Relaxed point defects in Hf4TiC5 (I4/m)

Each is one defect in a periodic cell, named by the atoms that it adds and removes. Nearby atoms may have rearranged, and its site needn't be the most stable one. Unless it was free, the lattice is the bulk crystal's, which may come from another functional.

O in place of one C atom (C39Hf32OTi8), relaxed in r2SCAN:
80
Lattice="-7.2483 7.2483 0 7.2483 0 9.1832 14.4966 14.4966 18.3665" pbc="T T T"
C -1.481 4.322 2.296
Hf -5.059 7.98 2.296
Hf 1.458 2.891 4.594
C 0.717 5.112 4.59
C -2.136 6.531 4.59
Hf -2.894 8.712 4.592
C 4.336 1.483 6.881
Ti 3.624 3.624 6.887
Hf 0.728 5.07 6.874
C 2.912 5.766 6.881
C 0 7.248 6.922
Hf 2.178 7.976 6.874
Hf -0.728 9.426 6.874
C -1.483 11.584 6.893
Ti 0 7.248 9.029
C 6.537 2.121 9.186
Hf 5.784 4.354 9.183
Hf 2.891 5.79 9.181
C 5.112 6.531 9.185
Ti 7.248 7.248 9.206
C 2.121 7.96 9.186
Hf 4.354 8.712 9.183
Hf 1.458 10.139 9.181
C 3.624 10.872 9.188
C 0.717 12.36 9.185
C 8.717 2.891 11.479
Hf 7.975 5.082 11.479
Hf 5.082 6.522 11.479
C 7.248 7.248 11.479
C 4.322 8.73 11.479
Hf 6.522 9.414 11.479
Ti 3.624 10.872 11.479
C 5.78 11.606 11.479
C 2.926 13.015 11.479
Hf 2.166 15.223 11.479
Hf 10.143 5.784 13.775
Ti 7.248 7.248 13.752
C 9.384 7.965 13.773
C 6.531 9.384 13.773
Hf 8.712 10.143 13.775
C 3.624 10.872 13.77
Hf 5.79 11.606 13.777
C 7.96 12.376 13.772
C 5.128 13.785 13.772
Hf 4.357 15.955 13.777
Ti 7.248 14.497 13.929
C 7.248 14.497 16.037
Hf 12.318 6.52 16.084
C 11.584 8.731 16.077
C 8.731 10.161 16.065
Ti 10.872 10.872 16.071
Hf 7.976 12.318 16.084
C 10.161 13.014 16.077
Hf 9.426 15.225 16.084
Hf 6.52 16.675 16.084
C 5.766 18.832 16.065
C 13.78 9.384 18.368
Hf 13.038 11.606 18.364
Hf 10.143 13.032 18.367
C 12.376 13.785 18.37
C 9.384 15.214 18.368
Hf 11.606 15.955 18.364
Hf 8.712 17.391 18.367
C 10.872 18.121 18.371
C 7.96 19.624 18.37
C 15.978 10.175 20.662
Hf 15.228 12.307 20.662
Hf 12.307 13.765 20.662
O 14.497 14.497 20.662
C 11.606 15.965 20.662
Hf 13.765 16.686 20.662
Ti 10.872 18.121 20.662
C 10.139 20.276 20.662
Hf 17.388 13.038 22.96
C 16.617 15.208 22.955
C 13.785 16.617 22.955
C 10.872 18.121 22.954
Hf 13.032 18.85 22.958
Hf 19.567 13.768 25.24
C 15.979 17.409 25.26
